Relaxed structures from a DFT study of N on Si's site at the antiphase boundary on (110) in SiC (F-43m)

They can include metastable forms and reference structures, such as a clean host or a free molecule. Learned potentials proposed many of the starting structures, and made any amorphous part.

A guest at one site (C176NSi175, charge +1), relaxed in r2SCAN:
352
Lattice="6.1609 -8.7129 0 6.1609 8.7129 0 0 0 34.0665" pbc="T T T"
Si 4.649 -6.367 0.671
N 7.7 -6.339 0.671
C 6.318 -5.357 0.677
Si 1.539 -1.988 0.671
Si 4.633 -1.99 0.671
Si 7.7 -1.975 0.671
Si 10.767 -1.99 0.671
C 3.086 -0.9 0.678
C 6.161 -0.889 0.678
C 9.239 -0.889 0.678
Si 4.59 2.346 0.671
Si 7.7 2.371 0.671
C 2.921 3.355 0.677
C 6.131 3.463 0.678
C 9.269 3.463 0.678
C 6.153 7.813 0.678
C 1.539 1.412 2.037
Si 6.153 -8.486 2.178
Si 3.085 -4.163 2.221
Si 6.2 -4.178 2.228
Si 9.2 -4.178 2.228
C 4.641 -3.096 2.183
C 7.7 -3.061 2.206
Si 3.086 0.227 2.178
Si 6.165 0.202 2.222
Si 9.235 0.202 2.222
C 4.624 1.29 2.204
C 7.7 1.293 2.204
C 10.776 1.29 2.204
Si 6.154 4.55 2.221
C 4.598 5.616 2.183
C 7.7 5.637 2.197
Si 4.617 -6.331 3.741
Si 7.7 -6.298 3.696
Si 1.539 -1.974 3.723
Si 4.625 -1.976 3.719
Si 7.7 -1.971 3.743
Si 10.775 -1.976 3.719
C 3.067 -0.87 3.735
Si 4.623 2.382 3.741
Si 7.7 2.381 3.741
C 6.172 7.842 3.735
C 6.158 -5.241 3.774
C 6.16 -0.887 3.767
C 9.24 -0.887 3.767
C 3.081 3.472 3.774
C 6.16 3.468 3.77
C 9.241 3.468 3.77
C 4.614 -3.055 5.237
C 7.7 -3.062 5.247
C 1.539 1.288 5.19
C 4.62 1.291 5.244
C 7.7 1.29 5.247
C 10.781 1.291 5.244
C 4.626 5.658 5.237
C 7.7 5.655 5.238
Si 6.158 -8.502 5.308
Si 3.077 -4.143 5.323
Si 6.157 -4.137 5.327
Si 9.244 -4.137 5.327
Si 3.081 0.211 5.308
Si 6.16 0.21 5.327
Si 9.24 0.21 5.327
Si 6.162 4.57 5.323
Si 7.7 -6.337 6.743
Si 4.618 -6.338 6.773
Si 1.54 -1.981 6.77
Si 4.617 -1.979 6.771
Si 7.7 -1.98 6.778
Si 10.783 -1.979 6.771
Si 4.622 2.375 6.773
Si 7.7 2.375 6.775
C 6.158 -5.242 6.893
C 3.077 -0.884 6.89
C 6.159 -0.887 6.901
C 9.242 -0.888 6.901
C 3.081 3.47 6.893
C 6.161 3.471 6.898
C 9.24 3.471 6.898
C 6.163 7.829 6.89
C 6.16 -4.557 8.381
C 3.08 -0.197 8.378
C 6.16 -0.199 8.386
C 9.241 -0.199 8.386
C 3.08 4.155 8.381
C 6.161 4.157 8.385
C 9.24 4.157 8.385
C 6.161 8.515 8.378
Si 4.619 -3.464 8.518
Si 7.701 -3.465 8.521
Si 1.54 0.893 8.506
Si 4.621 0.894 8.52
Si 7.701 0.894 8.522
Si 10.78 0.894 8.52
Si 4.621 5.249 8.518
Si 7.701 5.25 8.519
Si 6.16 -5.657 9.968
C 4.62 -2.382 10.038
C 7.701 -2.383 10.041
Si 3.08 -1.299 9.968
Si 6.161 -1.3 9.972
Si 9.241 -1.3 9.972
C 1.54 1.974 10.029
C 4.62 1.974 10.04
C 7.701 1.975 10.042
C 10.781 1.974 10.04
Si 3.081 3.056 9.968
Si 6.161 3.056 9.971
Si 9.241 3.056 9.971
C 4.62 6.331 10.038
C 7.701 6.332 10.039
Si 6.161 7.414 9.968
C 6.161 -4.561 11.517
C 3.08 -0.203 11.517
C 6.161 -0.204 11.52
C 9.241 -0.204 11.52
C 3.08 4.152 11.517
C 6.161 4.153 11.519
C 9.241 4.153 11.519
C 6.161 8.51 11.517
Si 4.62 -3.473 11.558
Si 7.701 -3.474 11.559
Si 1.54 0.883 11.553
Si 4.621 0.883 11.559
Si 7.701 0.883 11.56
Si 10.781 0.883 11.559
Si 4.62 5.24 11.558
Si 7.701 5.24 11.558
Si 6.161 -5.653 13.075
C 4.62 -2.385 13.089
C 7.701 -2.385 13.09
Si 3.08 -1.296 13.075
Si 6.161 -1.297 13.077
Si 9.241 -1.297 13.077
C 1.54 1.972 13.086
C 4.621 1.972 13.09
C 7.701 1.972 13.091
C 10.781 1.972 13.09
Si 3.08 3.06 13.075
Si 6.161 3.06 13.077
Si 9.241 3.06 13.077
C 4.621 6.328 13.089
C 7.701 6.329 13.089
Si 6.161 7.416 13.075
C 6.161 -4.562 14.618
Si 4.621 -3.472 14.627
Si 7.701 -3.473 14.628
C 3.08 -0.205 14.618
C 6.161 -0.206 14.619
C 9.241 -0.206 14.619
Si 1.54 0.884 14.626
Si 4.621 0.884 14.628
Si 7.701 0.884 14.628
Si 10.781 0.884 14.628
C 3.08 4.151 14.618
C 6.161 4.151 14.619
C 9.241 4.151 14.619
Si 4.621 5.24 14.627
Si 7.701 5.241 14.628
C 6.161 8.507 14.618
Si 6.161 -5.652 16.165
C 4.621 -2.384 16.164
C 7.701 -2.385 16.165
Si 3.08 -1.295 16.165
Si 6.161 -1.296 16.166
Si 9.241 -1.296 16.166
C 1.54 1.972 16.164
C 4.621 1.972 16.165
C 7.701 1.972 16.165
C 10.781 1.972 16.165
Si 3.08 3.061 16.165
Si 6.161 3.061 16.166
Si 9.241 3.061 16.166
C 4.621 6.328 16.164
C 7.701 6.329 16.164
Si 6.161 7.417 16.165
C 6.161 -4.562 17.71
Si 4.621 -3.472 17.704
Si 7.701 -3.473 17.704
C 3.08 -0.205 17.71
C 6.161 -0.206 17.71
C 9.241 -0.206 17.71
Si 1.54 0.884 17.704
Si 4.621 0.884 17.704
Si 7.701 0.884 17.704
Si 10.781 0.884 17.704
C 3.08 4.151 17.71
C 6.161 4.151 17.71
C 9.241 4.151 17.71
Si 4.621 5.24 17.704
Si 7.701 5.241 17.704
C 6.161 8.507 17.71
C 4.621 -2.384 19.24
C 7.701 -2.385 19.24
C 1.54 1.972 19.241
C 4.621 1.972 19.24
C 7.701 1.972 19.239
C 10.781 1.972 19.24
C 4.621 6.328 19.24
C 7.701 6.329 19.24
Si 6.161 -5.653 19.255
Si 3.08 -1.296 19.255
Si 6.161 -1.297 19.255
Si 9.241 -1.297 19.255
Si 3.08 3.06 19.255
Si 6.161 3.06 19.255
Si 9.241 3.06 19.255
Si 6.161 7.416 19.255
C 6.161 -4.56 20.811
Si 4.62 -3.473 20.773
Si 7.701 -3.473 20.773
C 3.08 -0.203 20.811
C 6.161 -0.204 20.81
C 9.241 -0.204 20.81
Si 1.54 0.883 20.775
Si 4.621 0.883 20.773
Si 7.701 0.883 20.772
Si 10.781 0.883 20.773
C 3.08 4.153 20.811
C 6.161 4.153 20.81
C 9.241 4.153 20.81
Si 4.621 5.24 20.773
Si 7.701 5.24 20.773
C 6.161 8.509 20.811
C 4.62 -2.382 22.29
C 7.701 -2.382 22.289
C 1.54 1.975 22.294
C 4.62 1.975 22.29
C 7.701 1.975 22.289
C 10.781 1.975 22.29
C 4.62 6.331 22.29
C 7.701 6.332 22.29
Si 6.16 -5.656 22.362
Si 3.08 -1.3 22.363
Si 6.161 -1.3 22.361
Si 9.241 -1.3 22.361
Si 3.08 3.057 22.362
Si 6.161 3.057 22.361
Si 9.241 3.057 22.361
Si 6.161 7.413 22.363
Si 4.62 -3.462 23.813
Si 7.701 -3.463 23.812
Si 1.54 0.894 23.818
Si 4.621 0.894 23.812
Si 7.701 0.894 23.811
Si 10.781 0.894 23.812
Si 4.621 5.25 23.813
Si 7.701 5.251 23.813
C 6.16 -4.556 23.948
C 3.08 -0.199 23.949
C 6.161 -0.199 23.946
C 9.241 -0.199 23.946
C 3.08 4.157 23.948
C 6.161 4.158 23.946
C 9.241 4.158 23.946
C 6.16 8.514 23.949
C 6.16 -5.243 25.436
C 3.079 -0.884 25.438
C 6.16 -0.886 25.433
C 9.241 -0.886 25.433
C 3.08 3.47 25.436
C 6.161 3.472 25.434
C 9.241 3.472 25.434
C 6.161 7.829 25.438
Si 4.619 -6.336 25.559
Si 7.7 -6.337 25.57
Si 1.54 -1.979 25.562
Si 4.619 -1.98 25.561
Si 7.701 -1.98 25.558
Si 10.782 -1.98 25.561
Si 4.621 2.376 25.56
Si 7.7 2.377 25.558
Si 6.16 -8.497 27.017
Si 3.079 -4.142 27.01
Si 6.16 -4.142 27.01
Si 9.241 -4.142 27.01
Si 3.08 0.215 27.017
Si 6.16 0.214 27.008
Si 9.24 0.214 27.008
Si 6.161 4.571 27.01
C 4.619 -3.06 27.093
C 7.7 -3.062 27.088
C 1.539 1.297 27.109
C 4.62 1.296 27.09
C 7.7 1.295 27.088
C 10.78 1.296 27.09
C 4.62 5.653 27.093
C 7.7 5.654 27.093
Si 4.618 -6.327 28.598
Si 7.7 -6.323 28.621
C 6.158 -5.238 28.573
Si 1.539 -1.968 28.603
Si 4.618 -1.967 28.601
Si 7.7 -1.969 28.594
Si 10.782 -1.967 28.601
C 3.078 -0.88 28.578
C 6.16 -0.883 28.566
C 9.241 -0.883 28.566
Si 4.621 2.386 28.598
Si 7.7 2.386 28.596
C 3.081 3.475 28.573
C 6.16 3.474 28.569
C 9.24 3.474 28.569
C 6.162 7.833 28.578
Si 6.158 -8.505 30.129
Si 3.077 -4.146 30.115
Si 6.157 -4.141 30.112
Si 9.243 -4.141 30.112
C 4.614 -3.053 30.144
C 7.7 -3.059 30.134
Si 3.081 0.208 30.129
Si 6.16 0.207 30.112
Si 9.24 0.207 30.112
C 4.62 1.295 30.137
C 7.7 1.294 30.134
C 10.781 1.295 30.137
Si 6.162 4.566 30.115
C 4.625 5.66 30.144
C 7.7 5.658 30.143
C 1.539 1.293 30.186
Si 4.616 -6.331 31.661
Si 7.7 -6.3 31.704
C 6.158 -5.24 31.657
Si 1.539 -1.975 31.678
Si 4.625 -1.976 31.681
Si 7.7 -1.971 31.658
Si 10.775 -1.976 31.681
C 3.067 -0.867 31.694
C 6.16 -0.885 31.663
C 9.24 -0.885 31.663
Si 4.623 2.381 31.661
Si 7.7 2.38 31.661
C 3.081 3.473 31.657
C 6.159 3.47 31.66
C 9.241 3.47 31.66
C 6.173 7.845 31.694
Si 6.152 -8.488 33.245
Si 3.085 -4.163 33.202
Si 6.2 -4.178 33.195
Si 9.2 -4.178 33.194
C 4.64 -3.095 33.222
C 7.7 -3.06 33.2
Si 3.087 0.225 33.245
Si 6.165 0.201 33.2
Si 9.235 0.201 33.2
C 4.624 1.29 33.201
C 7.7 1.293 33.202
C 10.776 1.29 33.201
Si 6.154 4.55 33.202
C 4.599 5.618 33.222
C 7.7 5.638 33.208
C 1.539 1.407 33.37

A guest at one site (C176NSi175, charge +1), relaxed in r2SCAN:
352
Lattice="6.1609 -8.7129 0 6.1609 8.7129 0 0 0 34.0665" pbc="T T T"
Si 4.62 -6.329 0.673
Si 7.701 -6.329 0.673
C 6.161 -5.24 0.681
Si 1.54 -1.973 0.672
Si 4.62 -1.973 0.673
Si 7.701 -1.973 0.673
Si 10.781 -1.973 0.672
C 3.08 -0.883 0.68
C 6.161 -0.884 0.68
C 9.241 -0.883 0.68
Si 4.62 2.383 0.672
Si 7.701 2.383 0.672
C 3.08 3.473 0.68
C 6.161 3.473 0.68
C 9.241 3.473 0.68
C 6.161 7.83 0.68
Si 6.161 -8.505 2.224
Si 3.08 -4.149 2.224
Si 6.161 -4.149 2.225
Si 9.241 -4.149 2.224
C 4.62 -3.061 2.21
C 7.701 -3.061 2.21
Si 3.08 0.208 2.224
Si 6.161 0.207 2.224
Si 9.241 0.208 2.224
C 1.54 1.296 2.21
C 4.62 1.295 2.209
C 7.701 1.295 2.209
C 10.781 1.296 2.21
Si 6.161 4.564 2.223
C 4.62 5.652 2.209
C 7.701 5.652 2.209
Si 4.62 -6.328 3.742
Si 7.701 -6.328 3.742
Si 1.54 -1.972 3.741
Si 4.62 -1.973 3.742
Si 7.701 -1.973 3.742
Si 10.781 -1.972 3.741
Si 4.62 2.384 3.741
Si 7.701 2.384 3.741
C 6.161 -5.242 3.783
C 3.08 -0.885 3.78
C 6.161 -0.886 3.78
C 9.241 -0.885 3.78
C 3.08 3.471 3.78
C 6.161 3.471 3.779
C 9.241 3.471 3.78
C 6.161 7.828 3.779
Si 6.161 -8.501 5.329
Si 3.08 -4.145 5.329
Si 6.161 -4.145 5.334
Si 9.241 -4.145 5.329
C 4.62 -3.064 5.261
C 7.701 -3.064 5.261
Si 3.08 0.211 5.33
Si 6.161 0.211 5.33
Si 9.241 0.211 5.33
C 1.54 1.294 5.26
C 4.62 1.293 5.258
C 7.701 1.293 5.258
C 10.781 1.294 5.26
Si 6.161 4.567 5.328
C 4.62 5.649 5.258
C 7.701 5.649 5.258
Si 4.619 -6.338 6.782
Si 7.702 -6.338 6.782
Si 1.54 -1.982 6.779
Si 4.621 -1.983 6.783
Si 7.7 -1.983 6.783
Si 10.781 -1.982 6.779
Si 4.621 2.374 6.779
Si 7.7 2.374 6.779
C 6.161 -5.247 6.926
C 3.08 -0.89 6.917
C 6.161 -0.89 6.916
C 9.241 -0.89 6.917
C 3.081 3.467 6.915
C 6.161 3.467 6.914
C 9.241 3.467 6.915
C 6.161 7.824 6.914
C 6.161 -4.558 8.418
C 3.081 -0.203 8.405
C 6.161 -0.204 8.404
C 9.24 -0.203 8.405
C 3.08 4.154 8.402
C 6.161 4.153 8.4
C 9.241 4.154 8.402
C 6.161 8.511 8.4
Si 4.621 -3.465 8.533
Si 7.701 -3.465 8.533
Si 1.541 0.892 8.528
Si 4.621 0.891 8.527
Si 7.7 0.891 8.527
Si 10.781 0.892 8.528
Si 4.621 5.248 8.525
Si 7.701 5.248 8.525
Si 6.161 -5.661 9.998
Si 3.082 -1.305 9.98
Si 6.161 -1.303 9.981
Si 9.239 -1.305 9.98
Si 3.082 3.055 9.977
Si 6.161 3.055 9.975
Si 9.24 3.055 9.977
Si 6.161 7.411 9.973
C 4.622 -2.387 10.067
C 7.699 -2.387 10.067
C 1.542 1.972 10.061
C 4.621 1.972 10.058
C 7.701 1.972 10.058
C 10.78 1.972 10.061
C 4.62 6.33 10.055
C 7.701 6.33 10.055
C 3.086 -0.211 11.543
C 6.161 -0.209 11.541
C 9.236 -0.211 11.543
C 3.08 4.154 11.536
C 6.161 4.155 11.532
C 9.241 4.154 11.536
C 6.161 8.507 11.532
C 6.161 -4.558 11.583
Si 4.619 -3.474 11.58
Si 7.703 -3.474 11.58
Si 1.543 0.876 11.563
Si 4.622 0.882 11.566
Si 7.699 0.882 11.566
Si 10.779 0.876 11.563
Si 4.621 5.241 11.562
Si 7.701 5.241 11.562
Si 6.161 -5.681 13.119
C 4.634 -2.401 13.133
C 7.688 -2.401 13.133
Si 3.075 -1.293 13.098
Si 6.161 -1.294 13.094
Si 9.246 -1.293 13.098
C 1.541 1.973 13.097
C 4.62 1.976 13.1
C 7.701 1.976 13.1
C 10.78 1.973 13.097
Si 3.083 3.063 13.077
Si 6.161 3.063 13.077
Si 9.238 3.063 13.077
C 4.621 6.33 13.102
C 7.701 6.33 13.102
Si 6.161 7.415 13.074
C 3.059 -0.171 14.646
C 6.161 -0.191 14.631
C 9.262 -0.171 14.646
Si 1.499 0.914 14.626
Si 4.615 0.898 14.632
Si 7.707 0.898 14.632
Si 10.822 0.914 14.626
C 3.085 4.157 14.625
C 6.161 4.154 14.625
C 9.237 4.157 14.625
Si 4.626 5.247 14.631
Si 7.695 5.247 14.631
C 6.161 8.507 14.623
Si 4.613 -3.489 14.675
Si 7.709 -3.489 14.675
C 6.161 -4.668 14.792
C 4.781 -6.623 16.168
C 7.541 -6.623 16.168
N 6.161 -5.646 16.168
C 4.613 -2.365 16.168
C 7.708 -2.365 16.168
Si 3.067 -1.278 16.168
Si 6.161 -1.28 16.168
Si 9.255 -1.278 16.168
C 4.591 1.983 16.168
C 7.73 1.983 16.168
Si 3.05 3.099 16.168
Si 6.161 3.074 16.168
Si 9.272 3.099 16.168
C 4.622 6.334 16.168
C 7.699 6.334 16.168
Si 6.161 7.42 16.168
C 6.161 -4.668 17.543
Si 4.613 -3.489 17.66
Si 7.709 -3.489 17.66
C 3.059 -0.171 17.69
C 6.161 -0.191 17.704
C 9.262 -0.171 17.69
Si 1.499 0.914 17.709
Si 4.615 0.898 17.703
Si 7.707 0.898 17.703
Si 10.822 0.914 17.709
C 3.085 4.157 17.71
C 6.161 4.154 17.71
C 9.237 4.157 17.71
Si 4.626 5.247 17.705
Si 7.695 5.247 17.705
C 6.161 8.507 17.712
Si 6.161 -5.681 19.217
C 4.634 -2.4 19.202
C 7.688 -2.4 19.202
Si 3.075 -1.293 19.238
Si 6.161 -1.294 19.241
Si 9.246 -1.293 19.238
C 1.542 1.973 19.238
C 4.62 1.976 19.235
C 7.702 1.976 19.235
C 10.78 1.973 19.238
C 4.621 6.331 19.233
C 7.701 6.331 19.233
Si 3.083 3.063 19.258
Si 6.161 3.064 19.258
Si 9.238 3.063 19.258
Si 6.161 7.415 19.261
C 6.161 -4.558 20.752
Si 4.619 -3.473 20.756
Si 7.703 -3.473 20.756
C 3.086 -0.211 20.793
C 6.161 -0.209 20.794
C 9.236 -0.211 20.793
Si 1.543 0.876 20.772
Si 4.622 0.882 20.769
Si 7.699 0.882 20.769
Si 10.779 0.876 20.772
C 3.08 4.154 20.8
C 6.161 4.155 20.803
C 9.241 4.154 20.8
Si 4.621 5.241 20.773
Si 7.701 5.241 20.773
C 6.161 8.508 20.803
Si 6.161 -5.661 22.337
C 4.622 -2.387 22.268
C 7.699 -2.387 22.268
C 1.542 1.973 22.274
C 4.621 1.972 22.278
C 7.701 1.972 22.278
C 10.78 1.973 22.274
C 4.62 6.331 22.28
C 7.701 6.331 22.28
Si 3.082 -1.305 22.356
Si 6.161 -1.303 22.354
Si 9.239 -1.305 22.356
Si 3.082 3.055 22.358
Si 6.161 3.055 22.36
Si 9.24 3.055 22.358
Si 6.161 7.411 22.363
Si 4.621 -3.465 23.802
Si 7.701 -3.465 23.802
Si 1.541 0.892 23.808
Si 4.621 0.892 23.808
Si 7.7 0.892 23.808
Si 10.781 0.892 23.808
Si 4.621 5.248 23.81
Si 7.701 5.248 23.81
C 6.161 -4.558 23.917
C 3.081 -0.203 23.93
C 6.161 -0.204 23.931
C 9.24 -0.203 23.93
C 3.08 4.154 23.933
C 6.161 4.154 23.935
C 9.241 4.154 23.933
C 6.161 8.512 23.935
C 6.161 -5.247 25.41
C 3.081 -0.89 25.418
C 6.161 -0.89 25.419
C 9.241 -0.89 25.418
C 3.081 3.467 25.42
C 6.161 3.467 25.422
C 9.241 3.467 25.42
C 6.161 7.824 25.421
Si 4.619 -6.338 25.553
Si 7.702 -6.338 25.553
Si 1.54 -1.982 25.556
Si 4.621 -1.983 25.553
Si 7.7 -1.983 25.553
Si 10.781 -1.982 25.556
Si 4.621 2.374 25.556
Si 7.7 2.374 25.556
Si 6.161 -8.501 27.006
Si 3.08 -4.145 27.006
Si 6.161 -4.146 27.001
Si 9.241 -4.145 27.006
Si 3.08 0.211 27.005
Si 6.161 0.211 27.006
Si 9.241 0.211 27.005
Si 6.161 4.567 27.007
C 4.62 -3.064 27.074
C 7.701 -3.064 27.074
C 1.54 1.294 27.075
C 4.62 1.293 27.077
C 7.701 1.293 27.077
C 10.781 1.294 27.075
C 4.62 5.649 27.077
C 7.701 5.649 27.077
Si 4.62 -6.329 28.594
Si 7.701 -6.329 28.594
C 6.161 -5.242 28.553
Si 1.54 -1.972 28.595
Si 4.62 -1.973 28.593
Si 7.701 -1.973 28.593
Si 10.781 -1.972 28.595
C 3.08 -0.885 28.555
C 6.161 -0.886 28.555
C 9.241 -0.885 28.555
Si 4.62 2.384 28.595
Si 7.701 2.384 28.595
C 3.08 3.471 28.556
C 6.161 3.471 28.556
C 9.241 3.471 28.556
C 6.161 7.828 28.556
Si 6.161 -8.505 30.112
Si 3.08 -4.149 30.112
Si 6.161 -4.149 30.11
Si 9.241 -4.149 30.112
C 4.62 -3.061 30.125
C 7.701 -3.061 30.125
Si 3.08 0.208 30.112
Si 6.161 0.207 30.112
Si 9.241 0.208 30.112
C 1.54 1.296 30.126
C 4.62 1.295 30.126
C 7.701 1.295 30.126
C 10.781 1.296 30.126
Si 6.161 4.564 30.112
C 4.62 5.652 30.127
C 7.701 5.652 30.127
Si 4.62 -6.329 31.663
Si 7.701 -6.329 31.663
C 6.161 -5.24 31.655
Si 1.54 -1.973 31.663
Si 4.62 -1.973 31.663
Si 7.701 -1.973 31.663
Si 10.781 -1.973 31.663
C 3.08 -0.883 31.655
C 6.161 -0.884 31.655
C 9.241 -0.883 31.655
Si 4.62 2.383 31.663
Si 7.701 2.383 31.663
C 3.08 3.473 31.655
C 6.161 3.473 31.655
C 9.241 3.473 31.655
C 6.161 7.83 31.655
Si 6.161 -8.506 33.201
Si 3.08 -4.15 33.201
Si 6.161 -4.15 33.201
Si 9.241 -4.15 33.201
C 4.62 -3.061 33.201
C 7.701 -3.061 33.201
Si 3.08 0.207 33.201
Si 6.161 0.207 33.201
Si 9.241 0.207 33.201
C 1.54 1.296 33.201
C 4.62 1.295 33.201
C 7.701 1.295 33.201
C 10.781 1.296 33.201
Si 6.161 4.563 33.201
C 4.62 5.652 33.201
C 7.701 5.652 33.201
